Relaxed structures: P63mc CdSe(0001)B on F-43m GaSb(111)A

4 cells of CdSe(0001)B on 4 of GaSb(111)A, with [11-20] along [10-1]; the film is strained by −0.2% and −0.2% in the plane and +0.2% along its normal. The learned potential PET-MAD placed the film on the substrate, for up to three pairs of terminations. DFT then relaxed up to 6 Å on each side of the interface, with the rest of the substrate held and the rest of the film rigid, and the same atoms of each slab alone.

The strained slab of P63mc CdSe(0001)B alone (28 Cd and 28 Se atoms), relaxed in r2SCAN+rVV10:
56
Lattice="8.6404 0 0 -4.3202 7.4828 0 0 0 35.84" pbc="T T F"
Cd 2.111 6.242 6.8
Se 6.425 3.754 7.604
Se 2.106 3.837 7.812
Se 0.025 7.449 7.8
Se 4.191 7.453 7.808
Cd 2.113 1.252 8.544
Cd 6.431 1.453 8.795
Cd -0.22 4.898 8.796
Cd 4.437 4.904 8.798
Se 2.108 1.26 11.23
Se 6.427 1.266 11.412
Se -0.057 4.999 11.413
Se 4.272 4.999 11.415
Cd 4.266 0.014 12.237
Cd 8.586 0.014 12.237
Cd 2.106 3.755 12.237
Cd 6.426 3.755 12.237
Se 4.264 0.014 14.888
Se 8.585 0.014 14.888
Se 2.104 3.755 14.888
Se 6.424 3.755 14.888
Cd 2.104 1.262 15.771
Cd 6.425 1.262 15.771
Cd -0.056 5.003 15.771
Cd 4.265 5.003 15.771
Se 2.106 1.262 18.423
Se 6.427 1.262 18.423
Se -0.054 5.003 18.423
Se 4.266 5.003 18.423
Cd 4.266 0.014 19.302
Cd 8.586 0.014 19.302
Cd 2.106 3.755 19.302
Cd 6.426 3.755 19.302
Se 4.264 0.014 21.953
Se 8.585 0.014 21.953
Se 2.104 3.755 21.953
Se 6.424 3.755 21.953
Cd 2.104 1.262 22.835
Cd 6.425 1.262 22.835
Cd -0.056 5.003 22.835
Cd 4.265 5.003 22.835
Se 6.42 1.261 25.435
Se 2.104 1.243 25.5
Se -0.079 5.014 25.5
Se 4.281 5.014 25.499
Cd 2.102 3.76 26.337
Cd 4.31 0.041 26.418
Cd 8.537 0.043 26.409
Cd 6.422 3.701 26.416
Se 4.482 0.141 29.049
Se 8.341 0.151 29.038
Cd 2.092 1.076 29.04
Se 6.413 3.481 29.046
Se 2.099 3.758 29.01
Cd -0.233 5.091 29.046
Cd 4.428 5.105 29.04

The interface (28 Cd, 28 Ga, 28 Sb and 28 Se atoms), relaxed in r2SCAN+rVV10:
112
Lattice="8.6404 0 0 -4.3202 7.4828 0 0 0 64" pbc="T T F"
Sb 4.328 2.41 6.955
Sb -2.087 6.268 6.96
Sb 2.109 6.266 6.965
Ga 2.681 4.026 8.183
Ga 5.975 4.029 8.183
Ga 4.331 6.895 8.185
Ga 0.008 7.478 8.157
Sb 0.008 0.006 10.777
Sb -2.148 3.733 10.778
Sb 2.162 3.735 10.779
Sb 0.007 7.478 10.805
Ga 2.177 1.242 11.672
Ga 6.477 1.24 11.672
Ga 0.006 4.994 11.672
Ga 4.328 4.988 11.687
Sb 2.16 1.247 14.329
Sb 6.48 1.247 14.329
Sb 0 4.989 14.329
Sb 4.32 4.989 14.329
Ga 0 2.494 15.211
Ga 4.32 2.494 15.211
Ga -2.16 6.236 15.211
Ga 2.16 6.236 15.211
Sb 0 2.494 17.857
Sb 4.32 2.494 17.857
Sb -2.16 6.236 17.857
Sb 2.16 6.236 17.857
Ga 0 0 18.739
Ga 4.32 0 18.739
Ga -2.16 3.741 18.739
Ga 2.16 3.741 18.739
Sb 0 0 21.384
Sb 4.32 0 21.384
Sb -2.16 3.741 21.384
Sb 2.16 3.741 21.384
Ga 2.16 1.247 22.266
Ga 6.48 1.247 22.266
Ga 0 4.989 22.266
Ga 4.32 4.989 22.266
Sb 2.16 1.247 24.912
Sb 6.48 1.247 24.912
Sb 0 4.989 24.912
Sb 4.32 4.989 24.912
Ga -0.01 2.49 25.788
Ga 4.329 2.49 25.788
Ga -2.161 6.236 25.806
Ga 2.16 6.247 25.789
Sb -0.004 2.499 28.433
Sb 4.312 2.5 28.432
Sb 2.154 6.236 28.433
Sb -2.166 6.24 28.476
Ga 4.323 0.01 29.315
Ga 8.625 0.009 29.313
Ga 2.154 3.744 29.282
Ga 6.474 3.736 29.316
Se 4.304 0.002 31.782
Se 8.633 0.004 31.778
Sb 2.157 3.745 31.832
Se -2.163 3.753 31.783
Cd 2.15 1.23 32.741
Cd 6.47 1.252 32.661
Cd -0.018 5.004 32.74
Cd 4.336 5.003 32.737
Se 6.474 1.242 35.32
Se 2.153 1.216 35.401
Se -0.029 4.996 35.401
Se 4.334 4.996 35.399
Cd 2.151 3.737 36.217
Cd 4.323 0.002 36.254
Cd 8.62 0.001 36.254
Cd 6.471 3.725 36.254
Se 2.158 3.731 38.901
Se 6.478 3.731 38.901
Se -0.002 7.473 38.901
Se 4.318 7.473 38.901
Cd 2.157 1.237 39.781
Cd 6.477 1.237 39.781
Cd -0.003 4.978 39.781
Cd 4.317 4.978 39.781
Se 2.156 1.238 42.432
Se 6.476 1.238 42.432
Se -0.004 4.98 42.432
Se 4.316 4.98 42.432
Cd 2.157 3.733 43.314
Cd 6.477 3.733 43.314
Cd -0.004 7.474 43.314
Cd 4.317 7.474 43.314
Se 2.158 3.731 45.966
Se 6.478 3.731 45.966
Se -0.002 7.473 45.966
Se 4.318 7.473 45.966
Cd 2.157 1.237 46.845
Cd 6.477 1.237 46.845
Cd -0.003 4.978 46.845
Cd 4.317 4.978 46.845
Se 2.156 1.238 49.496
Se 6.476 1.238 49.496
Se -0.004 4.98 49.496
Se 4.316 4.98 49.496
Cd 2.182 3.746 50.332
Cd 6.45 3.747 50.343
Cd 4.317 7.445 50.334
Cd -0.003 7.474 50.354
Se 2.341 3.843 53.015
Se 6.288 3.848 53.036
Se 4.315 7.271 53.017
Cd 2.037 1.313 53.141
Cd 6.585 1.307 53.147
Cd -0.001 4.853 53.144
Se -0.01 7.481 53.072
Cd 4.313 4.99 54.65
Se 4.209 5.087 57.05

The strained slab of P63mc CdSe(0001)B alone (28 Cd and 28 Se atoms), relaxed in r2SCAN+rVV10:
56
Lattice="8.6404 0 0 -4.3202 7.4828 0 0 0 38.4" pbc="T T F"
Se 4.386 0.021 6.515
Se 8.565 0.023 6.517
Se 6.478 3.646 6.514
Cd 2.156 0.707 7.593
Cd 6.477 1.231 7.628
Cd -0.455 5.232 7.599
Cd 4.77 5.232 7.596
Se 2.155 1.239 10.189
Se -0.001 4.971 10.194
Se 4.308 4.97 10.191
Se 6.475 1.233 10.276
Cd 2.152 3.727 11.092
Cd 6.471 3.73 11.091
Cd -0.01 7.469 11.091
Cd 4.316 7.468 11.091
Se 2.159 3.724 13.739
Se 6.479 3.724 13.739
Se -0.002 7.466 13.739
Se 4.319 7.466 13.739
Cd 2.158 1.23 14.618
Cd 6.478 1.23 14.618
Cd -0.002 4.971 14.618
Cd 4.318 4.971 14.618
Se 2.157 1.231 17.269
Se 6.477 1.231 17.269
Se -0.003 4.973 17.269
Se 4.317 4.973 17.269
Cd 2.157 3.726 18.151
Cd 6.478 3.726 18.151
Cd -0.003 7.467 18.151
Cd 4.317 7.467 18.151
Se 2.159 3.724 20.803
Se 6.479 3.724 20.803
Se -0.002 7.466 20.803
Se 4.319 7.466 20.803
Cd 2.158 1.23 21.683
Cd 6.478 1.23 21.683
Cd -0.002 4.971 21.683
Cd 4.318 4.971 21.683
Se 2.157 1.231 24.334
Se 6.477 1.231 24.334
Se -0.003 4.973 24.334
Se 4.317 4.973 24.334
Cd 2.183 3.739 25.169
Cd 6.451 3.74 25.181
Cd 4.318 7.438 25.172
Cd -0.002 7.467 25.191
Se 2.342 3.836 27.853
Se 6.288 3.84 27.873
Se 4.316 7.264 27.854
Se -0.009 7.473 27.909
Cd 2.038 1.306 27.979
Cd 6.586 1.3 27.984
Cd -0.001 4.846 27.981
Cd 4.314 4.983 29.487
Se 4.21 5.08 31.888

The interface (28 Cd, 28 Ga, 28 Sb and 28 Se atoms), relaxed in r2SCAN+rVV10:
112
Lattice="8.6404 0 0 -4.3202 7.4828 0 0 0 61.44" pbc="T T F"
Sb 4.328 2.41 6.793
Sb -2.087 6.268 6.798
Sb 2.109 6.266 6.803
Ga 2.681 4.026 8.021
Ga 5.975 4.029 8.021
Ga 4.331 6.895 8.023
Ga 0.008 7.478 7.995
Sb 0.008 0.006 10.615
Sb -2.148 3.733 10.616
Sb 2.162 3.735 10.617
Sb 0.007 7.478 10.643
Ga 2.177 1.242 11.51
Ga 6.477 1.24 11.51
Ga 0.006 4.994 11.51
Ga 4.328 4.988 11.525
Sb 2.16 1.247 14.168
Sb 6.48 1.247 14.168
Sb 0 4.989 14.168
Sb 4.32 4.989 14.168
Ga 0 2.494 15.05
Ga 4.32 2.494 15.05
Ga -2.16 6.236 15.05
Ga 2.16 6.236 15.05
Sb 0 2.494 17.695
Sb 4.32 2.494 17.695
Sb -2.16 6.236 17.695
Sb 2.16 6.236 17.695
Ga 0 0 18.577
Ga 4.32 0 18.577
Ga -2.16 3.741 18.577
Ga 2.16 3.741 18.577
Sb 0 0 21.223
Sb 4.32 0 21.223
Sb -2.16 3.741 21.223
Sb 2.16 3.741 21.223
Ga 2.16 1.247 22.104
Ga 6.48 1.247 22.104
Ga 0 4.989 22.104
Ga 4.32 4.989 22.104
Sb 2.16 1.247 24.75
Sb 6.48 1.247 24.75
Sb 0 4.989 24.75
Sb 4.32 4.989 24.75
Ga 2.157 6.236 25.496
Ga 0.002 2.495 25.627
Ga -2.16 6.237 25.611
Ga 4.301 2.484 25.797
Sb 2.385 6.364 28.057
Sb 0.061 2.51 28.277
Sb -2.129 6.256 28.255
Sb 4.146 2.385 28.619
Ga 6.405 3.688 28.71
Ga 0.149 7.181 29.246
Ga 0.124 0.068 29.312
Ga 2.002 4.018 29.253
Sb 1.356 5.744 31.219
Cd 3.884 7.183 31.732
Se 2.728 1.449 33.042
Se 4.843 5.243 33.404
Se 7.064 1.4 33.493
Se 0.484 5.153 33.63
Cd 4.757 2.637 34.209
Cd 0.689 2.497 34.293
Cd -1.726 6.63 34.287
Cd 2.712 6.404 34.55
Se 0.617 2.719 36.945
Se 4.926 2.72 36.892
Se -1.551 6.467 36.94
Se 2.767 6.457 37.123
Cd 2.769 1.474 37.845
Cd 7.089 1.474 37.845
Cd 0.609 5.215 37.845
Cd 4.929 5.215 37.845
Se 2.767 1.473 40.496
Se 7.087 1.473 40.496
Se 0.607 5.215 40.496
Se 4.927 5.215 40.496
Cd 0.607 2.721 41.379
Cd 4.928 2.721 41.379
Cd -1.553 6.463 41.379
Cd 2.767 6.463 41.379
Se 0.609 2.721 44.031
Se 4.929 2.721 44.031
Se -1.551 6.463 44.031
Se 2.769 6.463 44.031
Cd 2.769 1.474 44.91
Cd 7.089 1.474 44.91
Cd 0.609 5.215 44.91
Cd 4.929 5.215 44.91
Se 2.767 1.473 47.561
Se 7.087 1.473 47.561
Se 0.607 5.215 47.561
Se 4.927 5.215 47.561
Cd 0.607 2.721 48.444
Cd 4.928 2.721 48.444
Cd -1.553 6.463 48.444
Cd 2.767 6.463 48.444
Se 4.923 2.72 51.043
Se 0.607 2.702 51.108
Se -1.576 6.473 51.108
Se 2.784 6.473 51.107
Cd 0.605 5.219 51.945
Cd 2.813 1.501 52.026
Cd 7.04 1.503 52.017
Cd 4.925 5.16 52.024
Se 6.843 1.611 54.647
Cd 0.594 2.536 54.648
Se 0.602 5.218 54.619
Cd 2.931 6.564 54.648
Se 2.985 1.601 54.657
Se 4.916 4.941 54.654
Cd -1.731 6.55 54.654
